Relaxed structures: Im-3m Na(100) on Pm-3m PrMg(100)

8 cells of Na(100) on 9 of PrMg(100), with [011] along [010]; the film is strained by −0.9% and −0.9% in the plane and +1.7% along its normal. The learned potential PET-MAD placed the film on the substrate, for up to three pairs of terminations. DFT then relaxed up to 6 Å on each side of the interface, with the rest of the substrate held and the rest of the film rigid, and the same atoms of each slab alone.

The interface (Mg27Na48Pr27), relaxed in r2SCAN+rVV10:
102
Lattice="11.7283 0 0 0 11.7283 0 0 0 38.4" pbc="T T F"
Mg 1.957 1.947 7.562
Mg 5.866 1.947 7.562
Mg 9.776 1.947 7.562
Mg 1.957 5.856 7.562
Mg 5.866 5.856 7.562
Mg 9.776 5.856 7.562
Mg 1.957 9.766 7.562
Mg 5.866 9.766 7.562
Mg 9.776 9.766 7.562
Pr 0 3.906 9.596
Pr 3.91 3.906 9.596
Pr 7.819 3.906 9.596
Pr 0 7.815 9.596
Pr 3.91 7.815 9.596
Pr 7.819 7.815 9.596
Pr 0 11.725 9.596
Pr 3.91 11.725 9.596
Pr 7.819 11.725 9.596
Mg 1.955 1.95 11.616
Mg 5.865 1.95 11.616
Mg 9.774 1.95 11.616
Mg 1.955 5.86 11.616
Mg 5.865 5.86 11.616
Mg 9.774 5.86 11.616
Mg 1.955 9.769 11.616
Mg 5.865 9.769 11.616
Mg 9.774 9.769 11.616
Pr 0.014 3.892 13.511
Pr 3.913 3.892 13.53
Pr 7.8 3.896 13.527
Pr 0.01 7.836 13.526
Pr 3.914 7.836 13.55
Pr 7.804 7.833 13.543
Pr 0.014 11.721 13.531
Pr 7.8 11.721 13.55
Pr 3.915 11.719 13.567
Mg 9.788 5.848 15.323
Mg 9.793 1.942 15.38
Mg 1.964 5.844 15.376
Mg 5.831 5.843 15.441
Mg 9.794 9.805 15.447
Mg 1.957 1.949 15.451
Mg 5.844 1.964 15.481
Mg 1.941 9.791 15.483
Mg 5.858 9.777 15.514
Pr 7.853 0.054 17.339
Pr 7.894 3.933 17.262
Pr 11.692 3.945 17.272
Pr 11.704 7.738 17.262
Pr 3.855 7.78 17.339
Pr 7.879 7.753 17.252
Pr 3.898 0.009 17.408
Pr 11.725 0.055 17.364
Pr 3.854 3.914 17.355
Na 5.759 5.838 19.866
Na 6.136 9.5 19.869
Na 9.789 9.871 19.856
Na 1.755 2.173 20.028
Na 6.176 2.154 19.957
Na 1.749 9.442 19.965
Na 9.742 5.899 20.129
Na 9.813 2.198 20.524
Na 1.726 5.815 20.54
Na 3.956 11.662 21.352
Na 4.158 3.439 22.328
Na 4.151 8.079 22.271
Na 0.433 11.51 22.282
Na 7.56 11.505 22.263
Na 7.243 5.675 22.806
Na 9.976 8.403 22.799
Na 10.447 5.209 24.209
Na 1.248 2.662 24.277
Na 1.342 8.563 24.446
Na 7.118 2.581 24.457
Na 6.905 8.751 24.589
Na 4.125 11.536 24.665
Na 4.054 5.7 24.824
Na 9.951 11.587 24.823
Na 4.144 2.714 26.93
Na 10.008 2.714 26.93
Na 1.212 5.646 26.93
Na 7.076 5.646 26.93
Na 4.144 8.578 26.93
Na 10.008 8.578 26.93
Na 1.212 11.51 26.93
Na 7.076 11.51 26.93
Na 1.204 2.703 29.042
Na 7.068 2.703 29.042
Na 4.136 5.635 29.042
Na 10 5.635 29.042
Na 1.204 8.567 29.042
Na 7.068 8.567 29.042
Na 4.136 11.499 29.042
Na 10 11.499 29.042
Na 4.137 2.706 31.186
Na 10.001 2.706 31.186
Na 1.205 5.638 31.186
Na 7.069 5.638 31.186
Na 4.137 8.57 31.186
Na 10.001 8.57 31.186
Na 1.205 11.502 31.186
Na 7.069 11.502 31.186

The strained slab of Im-3m Na(100) alone (Na48), relaxed in r2SCAN+rVV10:
48
Lattice="11.7283 0 0 0 11.7283 0 0 0 24" pbc="T T F"
Na 1.232 2.711 6.442
Na 7.079 2.701 6.441
Na 4.153 5.638 6.448
Na 10.016 5.631 6.43
Na 1.225 8.569 6.432
Na 7.078 8.574 6.436
Na 4.151 11.502 6.438
Na 10.02 11.505 6.436
Na 4.156 2.702 8.678
Na 10.018 2.708 8.67
Na 1.212 5.644 8.675
Na 7.092 5.638 8.672
Na 4.152 8.567 8.67
Na 10.018 8.565 8.659
Na 1.22 11.503 8.659
Na 7.085 11.501 8.672
Na 1.219 2.702 10.847
Na 4.151 5.642 10.847
Na 1.218 8.577 10.849
Na 7.086 8.569 10.85
Na 4.147 11.494 10.848
Na 10.018 11.5 10.842
Na 7.085 2.704 10.852
Na 10.015 5.637 10.857
Na 4.152 2.706 13.077
Na 10.016 2.706 13.077
Na 1.22 5.638 13.077
Na 7.084 5.638 13.077
Na 4.152 8.57 13.077
Na 10.016 8.57 13.077
Na 1.22 11.502 13.077
Na 7.084 11.502 13.077
Na 1.211 2.696 15.19
Na 7.075 2.696 15.19
Na 4.143 5.628 15.19
Na 10.008 5.628 15.19
Na 1.211 8.56 15.19
Na 7.075 8.56 15.19
Na 4.143 11.492 15.19
Na 10.008 11.492 15.19
Na 4.145 2.699 17.334
Na 10.009 2.699 17.334
Na 1.213 5.631 17.334
Na 7.077 5.631 17.334
Na 4.145 8.563 17.334
Na 10.009 8.563 17.334
Na 1.213 11.495 17.334
Na 7.077 11.495 17.334

The interface (Mg27Na48Pr27), relaxed in r2SCAN+rVV10:
102
Lattice="11.7283 0 0 0 11.7283 0 0 0 35.84" pbc="T T F"
Pr 3.906 3.908 6.69
Pr 7.815 3.908 6.69
Pr 11.724 3.908 6.69
Pr 3.906 7.817 6.69
Pr 7.815 7.817 6.69
Pr 11.724 7.817 6.69
Pr 3.906 11.727 6.69
Pr 7.815 11.727 6.69
Pr 11.724 11.727 6.69
Mg 1.953 1.954 8.571
Mg 5.863 1.954 8.571
Mg 9.772 1.954 8.571
Mg 1.953 5.864 8.571
Mg 5.863 5.864 8.571
Mg 9.772 5.864 8.571
Mg 1.953 9.773 8.571
Mg 5.863 9.773 8.571
Mg 9.772 9.773 8.571
Pr 3.905 0.001 10.575
Pr 7.815 0.001 10.575
Pr 11.724 0.001 10.575
Pr 3.905 3.911 10.575
Pr 7.815 3.911 10.575
Pr 11.724 3.911 10.575
Pr 3.905 7.82 10.575
Pr 7.815 7.82 10.575
Pr 11.724 7.82 10.575
Mg 1.952 1.96 12.482
Mg 5.869 1.966 12.508
Mg 9.75 1.976 12.472
Mg 5.881 5.845 12.474
Mg 1.948 5.861 12.482
Mg 9.758 5.854 12.508
Mg 1.949 9.776 12.488
Mg 5.864 9.778 12.482
Mg 9.766 9.774 12.481
Pr 0.017 7.842 14.312
Pr 3.882 11.707 14.313
Pr 11.688 0.038 14.414
Pr 0.013 3.88 14.404
Pr 3.888 3.942 14.403
Pr 7.815 3.909 14.42
Pr 3.941 7.784 14.41
Pr 7.785 7.838 14.403
Pr 7.846 11.713 14.403
Mg 5.795 1.891 16.294
Mg 9.831 5.929 16.293
Mg 2.058 1.823 16.385
Mg 1.843 6.002 16.381
Mg 9.902 9.671 16.384
Mg 1.95 9.774 16.361
Mg 5.725 9.881 16.38
Mg 9.685 2.037 16.533
Mg 5.949 5.781 16.531
Na 0.211 3.646 18.298
Na 3.688 4.185 18.294
Na 7.54 8.041 18.299
Na 8.08 11.513 18.301
Na 3.905 0 18.487
Na 11.723 7.825 18.482
Na 3.777 7.949 18.842
Na 0.12 11.607 18.845
Na 6.649 2.754 19.193
Na 8.974 5.083 19.196
Na 9.644 2.089 20.819
Na 5.976 5.751 20.82
Na 3.186 2.403 21.025
Na 0.695 5.438 21.029
Na 9.331 8.551 21.024
Na 6.3 11.048 21.041
Na 0.702 8.542 22.649
Na 3.191 11.035 22.652
Na 6.385 2.512 22.883
Na 9.229 5.353 22.88
Na 0.472 2.368 23.1
Na 3.417 5.486 23.094
Na 6.248 8.315 23.091
Na 9.375 11.264 23.102
Na 3.412 2.461 25.328
Na 9.276 2.461 25.328
Na 0.48 5.393 25.328
Na 6.344 5.393 25.328
Na 3.412 8.326 25.328
Na 9.276 8.326 25.328
Na 0.48 11.258 25.328
Na 6.344 11.258 25.328
Na 0.472 2.451 27.441
Na 6.336 2.451 27.441
Na 3.404 5.383 27.441
Na 9.268 5.383 27.441
Na 0.472 8.315 27.441
Na 6.336 8.315 27.441
Na 3.404 11.247 27.441
Na 9.268 11.247 27.441
Na 3.405 2.454 29.584
Na 9.269 2.454 29.584
Na 0.473 5.386 29.584
Na 6.337 5.386 29.584
Na 3.405 8.318 29.584
Na 9.269 8.318 29.584
Na 0.473 11.25 29.584
Na 6.337 11.25 29.584
